Relaxed point defects in Sc10HgPd6RhRuCu (P4/nmm)

Each is one defect in a periodic cell, named by the atoms that it adds and removes. Nearby atoms may have rearranged, and its site needn't be the most stable one. Unless it was free, the lattice is the bulk crystal's, which may come from another functional.

One interstitial H atom (Cu8HHg8Pd48Rh8Ru8Sc80, net moment 3.7 μB), relaxed in r2SCAN with the lattice free:
161
Lattice="6.5358 0 0 6.5358 6.5358 0 -16.3395 -16.3395 66.9738" pbc="T T T"
H 7.353 2.452 -0.004
Sc 0.817 0.814 1.138
Sc 7.353 4.09 1.138
Sc 4.085 0.812 1.154
Sc 10.621 4.092 1.154
Hg 5.721 2.452 3.091
Hg 8.985 2.452 3.091
Hg 5.719 5.72 3.095
Hg 8.987 5.72 3.095
Sc 4.085 0.82 5.097
Sc 7.353 0.818 5.094
Sc 4.085 4.085 5.097
Sc 7.353 4.086 5.094
Pd -0.815 -0.816 6.726
Pd 2.45 -0.816 6.726
Pd 2.453 2.452 6.734
Pd 5.718 2.452 6.734
Sc 0.817 0.818 8.401
Sc 4.085 0.817 8.404
Sc 7.353 4.086 8.401
Sc 10.621 4.087 8.404
Pd -0.815 -0.816 10.063
Pd 2.45 -0.816 10.063
Pd 5.72 2.452 10.064
Pd 8.986 2.452 10.064
Sc 0.817 -2.45 11.717
Sc 4.085 -2.449 11.718
Sc 4.085 0.818 11.718
Sc 7.353 0.818 11.717
Pd -0.815 -0.816 13.384
Pd 2.45 -0.816 13.384
Pd 5.72 2.452 13.383
Pd 8.986 2.452 13.383
Sc 0.817 -2.45 15.081
Sc 4.085 -2.45 15.081
Sc 4.085 0.818 15.081
Sc 7.353 0.818 15.081
Rh -0.816 -0.816 16.657
Rh 2.451 -0.816 16.657
Rh 5.72 2.452 16.657
Rh 8.987 2.452 16.657
Sc -2.45 -2.45 18.241
Sc 0.817 -2.45 18.241
Sc 4.085 0.818 18.241
Sc 7.353 0.818 18.241
Pd -4.084 -4.084 19.94
Pd -0.817 -4.084 19.94
Pd 2.452 -0.816 19.94
Pd 5.719 -0.816 19.94
Sc -2.45 -2.45 21.608
Sc 0.817 -2.45 21.608
Sc 4.085 0.818 21.608
Sc 7.353 0.818 21.608
Pd -0.817 -4.084 23.284
Pd 2.451 -4.084 23.284
Pd 2.451 -0.816 23.283
Pd 5.719 -0.816 23.283
Sc -5.718 -5.718 24.928
Sc -2.45 -5.717 24.927
Sc -2.45 -2.45 24.927
Sc 0.817 -2.45 24.928
Pd -4.084 -4.084 26.552
Pd -0.817 -4.084 26.552
Pd 2.453 -0.816 26.551
Pd 5.717 -0.816 26.551
Sc -5.718 -5.718 28.291
Sc -2.45 -5.718 28.292
Sc -2.45 -2.45 28.292
Sc 0.817 -2.45 28.291
Ru -0.816 -4.084 29.802
Ru 2.451 -4.084 29.802
Ru -0.816 -0.816 29.802
Ru 2.451 -0.816 29.802
Sc -2.45 -5.718 31.333
Sc 0.817 -5.718 31.333
Sc -2.45 -2.45 31.333
Sc 0.817 -2.45 31.333
Cu -4.084 -7.352 32.901
Cu -0.817 -7.352 32.901
Cu -4.084 -4.084 32.901
Cu -0.817 -4.084 32.901
Cu -2.45 -5.718 34.064
Cu 0.817 -5.718 34.064
Cu -2.45 -2.45 34.064
Cu 0.817 -2.45 34.064
Sc -4.084 -7.352 35.632
Sc -0.817 -7.352 35.632
Sc -4.084 -4.084 35.632
Sc -0.817 -4.084 35.632
Ru -5.718 -8.985 37.163
Ru -2.45 -8.985 37.163
Ru -5.718 -5.718 37.163
Ru -2.45 -5.718 37.163
Sc -7.352 -7.352 38.674
Sc -4.085 -7.352 38.674
Sc -4.084 -4.084 38.674
Sc -0.817 -4.084 38.674
Pd -8.986 -8.986 40.413
Pd -5.718 -8.987 40.414
Pd -2.45 -5.717 40.413
Pd 0.817 -5.716 40.414
Sc -7.352 -7.352 42.038
Sc -4.085 -7.352 42.038
Sc -4.084 -4.084 42.038
Sc -0.817 -4.084 42.038
Pd -5.718 -8.986 43.683
Pd -2.45 -8.986 43.681
Pd -2.45 -5.718 43.681
Pd 0.817 -5.718 43.683
Sc -10.62 -10.62 45.357
Sc -7.353 -10.62 45.357
Sc -4.084 -7.352 45.357
Sc -0.817 -7.352 45.357
Pd -8.986 -8.986 47.025
Pd -5.718 -8.986 47.025
Pd -2.45 -5.718 47.025
Pd 0.817 -5.717 47.025
Sc -10.62 -10.62 48.724
Sc -7.352 -10.62 48.724
Sc -4.084 -7.352 48.724
Sc -0.817 -7.352 48.724
Rh -12.254 -12.254 50.308
Rh -8.986 -12.254 50.309
Rh -5.718 -8.985 50.308
Rh -2.45 -8.985 50.309
Sc -7.352 -10.62 51.884
Sc -4.084 -10.62 51.884
Sc -4.084 -7.352 51.884
Sc -0.817 -7.352 51.884
Pd -12.254 -12.255 53.582
Pd -8.986 -12.254 53.583
Pd -5.718 -8.984 53.582
Pd -2.45 -8.985 53.583
Sc -7.352 -10.62 55.247
Sc -4.085 -10.62 55.247
Sc -4.084 -7.352 55.249
Sc -0.817 -7.352 55.249
Pd -12.254 -12.255 56.902
Pd -8.986 -12.254 56.901
Pd -5.718 -8.984 56.902
Pd -2.45 -8.985 56.901
Sc -13.888 -13.887 58.564
Sc -10.621 -13.887 58.564
Sc -7.352 -10.62 58.561
Sc -4.085 -10.62 58.561
Pd -12.254 -12.255 60.239
Pd -8.986 -12.252 60.232
Pd -8.986 -8.987 60.232
Pd -5.718 -8.984 60.239
Sc -10.62 -13.887 61.871
Sc -7.353 -13.887 61.871
Sc -10.619 -10.62 61.868
Sc -7.354 -10.62 61.868
Hg -12.254 -15.521 63.871
Hg -8.986 -15.519 63.875
Hg -12.254 -12.254 63.871
Hg -8.986 -12.255 63.875
Sc -13.884 -13.887 65.827
Sc -10.625 -13.887 65.827
Sc -7.346 -10.62 65.812
Sc -4.09 -10.62 65.812
